Relaxed surfaces of TmNi2Si2 (I4/mmm)

Miller indices refer to the conventional cell with roughly a = 3.9 Å, c = 9.5 Å. A slab's termination, or an adsorbate's site, needn't be the most stable one. Unless it was free, the lattice is the bulk crystal's, which may come from another functional.

A (103) slab (6 Ni, 6 Si and 3 Tm atoms), relaxed in RPBE:
15
Lattice="3.9717 0 0 -1.9858 7.639 0 0 0 21.515" pbc="T T F"
Si 0 6.76 7.93
Ni 1.986 1.412 7.971
Tm 1.985 4.6 8.423
Si 0 2.323 8.492
Ni 1.986 7.579 8.789
Ni 0 6.058 10.136
Si 0 3.741 10.493
Tm 1.986 1.444 10.758
Si 1.986 6.786 11.022
Ni 1.986 4.469 11.379
Ni 0 2.948 12.726
Si 0 0.566 13.023
Tm 0 5.927 13.092
Ni 1.985 1.476 13.544
Si 1.985 3.768 13.585

A (103) slab with H added as an adsorbate (1 H, 12 Ni, 12 Si and 6 Tm atoms), relaxed in RPBE with the first 16 atoms held:
31
Lattice="1.9858 7.639 0 -7.9433 0 0 0 0 21.515" pbc="T T F"
Ni -5.957 1.412 6.721
Ni -1.985 1.412 6.721
Si -3.971 6.76 6.68
Si 0 6.76 6.68
Si -3.971 2.323 7.242
Si 0 2.323 7.242
Tm -5.958 4.6 7.173
Tm -1.986 4.6 7.173
Ni -5.957 7.579 7.539
Ni -1.985 7.579 7.539
Ni -3.971 6.058 8.886
Ni 0 6.058 8.886
Si -3.972 3.741 9.243
Si 0 3.741 9.243
Tm -5.958 1.444 9.508
Tm -1.986 1.444 9.508
Si -5.957 6.774 9.78
Si -1.985 6.783 9.774
Ni -5.956 4.458 10.129
Ni -1.987 4.475 10.139
Ni -3.976 2.967 11.486
Ni 0.002 2.974 11.485
Si 0.002 0.6 11.747
Si -3.974 0.583 11.757
Tm -3.99 5.958 11.859
Tm 0.019 5.951 11.857
Ni -5.956 1.488 12.337
Ni -1.988 1.486 12.286
Si -5.957 3.771 12.309
Si -1.988 3.776 12.338
H -5.958 5.136 13.212

A (103) slab with H added as an adsorbate (1 H, 12 Ni, 12 Si and 6 Tm atoms), relaxed in RPBE with the first 16 atoms held:
31
Lattice="1.9858 7.639 0 -7.9433 0 0 0 0 21.515" pbc="T T F"
Ni -5.957 1.412 6.721
Ni -1.985 1.412 6.721
Si -3.971 6.76 6.68
Si 0 6.76 6.68
Si -3.971 2.323 7.242
Si 0 2.323 7.242
Tm -5.958 4.6 7.173
Tm -1.986 4.6 7.173
Ni -5.957 7.579 7.539
Ni -1.985 7.579 7.539
Ni -3.971 6.058 8.886
Ni 0 6.058 8.886
Si -3.972 3.741 9.243
Si 0 3.741 9.243
Tm -5.958 1.444 9.508
Tm -1.986 1.444 9.508
Si -5.957 6.783 9.754
Si -1.985 6.778 9.779
Ni -5.956 4.476 10.141
Ni -1.988 4.462 10.134
Ni -3.971 2.987 11.478
Ni -0.001 2.994 11.494
Si -3.97 0.587 11.76
Si -0.001 0.606 11.797
Tm -4.007 5.968 11.864
Tm 0.034 5.971 11.867
Ni -5.95 1.508 12.255
Ni -1.992 1.52 12.25
Si -5.955 3.786 12.344
Si -1.988 3.812 12.345
H -5.957 6.755 12.692

A (103) slab with S added as an adsorbate (12 Ni, 1 S, 12 Si and 6 Tm atoms), relaxed in RPBE with the first 16 atoms held:
31
Lattice="1.9858 7.639 0 -7.9433 0 0 0 0 21.515" pbc="T T F"
Ni -5.957 1.412 6.721
Ni -1.985 1.412 6.721
Si -3.971 6.76 6.68
Si 0 6.76 6.68
Si -3.971 2.323 7.242
Si 0 2.323 7.242
Tm -5.958 4.6 7.173
Tm -1.986 4.6 7.173
Ni -5.957 7.579 7.539
Ni -1.985 7.579 7.539
Ni -3.971 6.058 8.886
Ni 0 6.058 8.886
Si -3.972 3.741 9.243
Si 0 3.741 9.243
Tm -5.958 1.444 9.508
Tm -1.986 1.444 9.508
Si -5.959 6.76 9.785
Si -1.983 6.785 9.778
Ni -1.989 4.486 10.132
Ni -5.954 4.432 10.183
Ni -3.981 2.947 11.46
Ni 0.005 2.976 11.454
Si -0.008 0.639 11.681
Si -3.964 0.571 11.76
Tm -4.036 5.98 11.957
Tm 0.061 5.968 11.954
Ni -5.957 1.456 12.303
Ni -1.988 1.481 12.301
Si -1.992 3.745 12.297
Si -5.957 3.71 12.38
S -5.95 5.331 13.827
